Relaxed structures from a DFT study of these cases:
- RuO4 adsorbed on a full inhibitor layer of 1,2,4-triazole (bound by triazole → C2H2N3* + ½ H2; 5.4 per nm²) on bare Cu(111)
- the reaction RuO4 → RuO3* + O* at a full inhibitor layer of 1,2,4-triazole (bound by triazole → C2H2N3* + ½ H2; 5.4 per nm²) on bare Cu(111)
- the reaction RuO4 → RuO4* (between the inhibitors) at a full inhibitor layer of 1,2,4-triazole (bound by triazole → C2H2N3* + ½ H2; 5.4 per nm²) on bare Cu(111)
- the reaction [C2HN3]H* + RuO4 → [C2HN3]ORuO2(OH)* at a full inhibitor layer of 1,2,4-triazole (bound by triazole → C2H2N3* + ½ H2; 5.4 per nm²) on bare Cu(111)
- RuO4 adsorbed on a full inhibitor layer of 1,2,4-triazole (bound by triazole → C2H2N3* + ½ H2; 5.4 per nm²), less one molecule per cell, on bare Cu(111)
- the reaction RuO4 → RuO3* + O* at a full inhibitor layer of 1,2,4-triazole (bound by triazole → C2H2N3* + ½ H2; 5.4 per nm²), less one molecule per cell, on bare Cu(111)

They can include metastable forms and reference structures, such as a clean host or a free molecule. Learned potentials proposed many of the starting structures, and made any amorphous part.

A slab (C14Cu108H14N21O4Ru, net moment 0.9 μB), relaxed in r2SCAN+rVV10 with the first 54 atoms held:
162
Lattice="13.0813 0 0 -6.5407 11.3288 0 0 0 22.5" pbc="T T F"
Cu 2.907 0 6
Cu 7.267 0 6
Cu 11.628 0 6
Cu 0.727 1.259 6
Cu 5.087 1.259 6
Cu 9.448 1.259 6
Cu -1.454 2.518 6
Cu 2.907 2.518 6
Cu 7.267 2.518 6
Cu 0.727 3.776 6
Cu 5.087 3.776 6
Cu 9.448 3.776 6
Cu -1.454 5.035 6
Cu 2.907 5.035 6
Cu 7.267 5.035 6
Cu -3.634 6.294 6
Cu 0.727 6.294 6
Cu 5.087 6.294 6
Cu -1.454 7.553 6
Cu 2.907 7.553 6
Cu 7.267 7.553 6
Cu -3.634 8.811 6
Cu 0.727 8.811 6
Cu 5.087 8.811 6
Cu -5.814 10.07 6
Cu -1.453 10.07 6
Cu 2.907 10.07 6
Cu 1.454 0 8.056
Cu 5.814 0 8.056
Cu 10.174 0 8.056
Cu -0.727 1.259 8.056
Cu 3.634 1.259 8.056
Cu 7.994 1.259 8.056
Cu 1.454 2.518 8.056
Cu 5.814 2.518 8.056
Cu 10.174 2.518 8.056
Cu -0.727 3.776 8.056
Cu 3.634 3.776 8.056
Cu 7.994 3.776 8.056
Cu -2.907 5.035 8.056
Cu 1.454 5.035 8.056
Cu 5.814 5.035 8.056
Cu -0.727 6.294 8.056
Cu 3.634 6.294 8.056
Cu 7.994 6.294 8.056
Cu -2.907 7.553 8.056
Cu 1.454 7.553 8.056
Cu 5.814 7.553 8.056
Cu -5.087 8.811 8.056
Cu -0.727 8.811 8.056
Cu 3.634 8.811 8.056
Cu -2.907 10.07 8.056
Cu 1.454 10.07 8.056
Cu 5.814 10.07 8.056
Cu 0.026 5.004 10.044
Cu -2.216 6.316 10.041
Cu 13.077 0.006 10.09
Cu 2.193 1.231 10.127
Cu 6.515 1.234 10.117
Cu 10.902 1.24 10.141
Cu -0.008 2.511 10.127
Cu 4.371 2.505 10.112
Cu 8.717 2.502 10.115
Cu 2.178 3.743 10.093
Cu 10.875 3.746 10.06
Cu 6.542 3.773 10.12
Cu 4.38 5.022 10.127
Cu 8.727 5.018 10.134
Cu 2.175 6.275 10.092
Cu 6.553 6.271 10.149
Cu -0.004 7.542 10.088
Cu 4.333 7.531 10.085
Cu 8.698 7.555 10.123
Cu -2.188 8.811 10.113
Cu 2.185 8.824 10.087
Cu 6.512 8.784 10.114
Cu -4.406 10.062 10.097
Cu 0.008 10.07 10.149
Cu 4.345 10.055 10.136
Cu -2.196 11.306 10.131
Cu 2.173 11.324 10.15
Cu -1.478 5.044 11.9
Cu 0.748 1.305 12.137
Cu 7.257 2.49 12.091
Cu 2.926 5.062 12.133
Cu 0.702 6.251 12.114
Cu 5.047 6.296 12.141
Cu -3.594 6.373 12.123
Cu 2.817 7.491 12.104
Cu -1.457 7.563 12.13
Cu 4.976 8.749 12.132
Cu -3.667 8.846 12.115
Cu 0.746 8.776 12.116
Cu 7.153 10.031 12.127
Cu 7.229 0.016 12.215
Cu 5.012 1.198 12.161
Cu 9.523 1.284 12.172
Cu -1.421 2.546 12.18
Cu 2.914 2.466 12.153
Cu 5.14 3.823 12.188
Cu 9.459 3.769 12.195
Cu 7.287 4.987 12.201
Cu 7.319 7.566 12.188
Cu -1.356 10.013 12.157
Cu 2.92 10.116 12.204
Cu -3.714 11.275 12.178
Cu 5.086 11.307 12.154
Cu 0.705 3.786 12.269
O 2.289 3.8 13.312
O -0.803 6.184 13.471
O 10.831 3.45 13.722
N 5.247 7.477 13.818
N 1.856 8.277 13.804
N -3.377 10.077 13.852
N 6.206 10.948 13.86
N 0.444 0.759 13.994
N 7.607 0.759 14.022
N 8.889 1.261 14.014
N 4.635 1.898 13.97
N 8.133 4.986 14
N 9.153 5.912 13.98
N 6.604 7.636 14.049
N -2.011 9.898 14.003
N 5.113 3.187 14.051
N 2.595 9.421 14.065
Ru -0.773 4.426 14.279
C 4.709 7.187 15.022
C 1.384 7.867 15.003
C 4.037 1.667 15.145
H 0.769 6.986 15.108
C -3.906 9.759 15.05
C 5.814 10.644 15.114
C 9.652 5.93 15.217
H 3.66 6.971 15.153
H -4.964 9.816 15.247
C 7.224 0.792 15.304
C 0.464 1.039 15.292
C 9.177 1.562 15.281
C 4.768 3.621 15.266
C 8.1 4.52 15.256
C -1.837 9.488 15.254
H 5.193 9.789 15.332
H 3.561 0.729 15.385
C 6.763 7.444 15.353
C 2.509 9.599 15.378
H -2.629 6.592 15.509
H 6.253 0.459 15.632
H 10.116 2 15.577
H 7.401 3.767 15.581
O 0.239 4.13 15.574
H 5.014 4.609 15.626
H 0.997 1.888 15.694
H -0.863 9.264 15.667
H 7.721 7.5 15.846
N -2.99 9.395 15.94
H 2.978 10.422 15.893
N 12.827 0.162 16.02
N 4.112 2.701 15.981
N 9.018 5.086 16.041
N 5.612 7.164 15.992
N 1.766 8.66 15.994
N 8.167 1.278 16.114
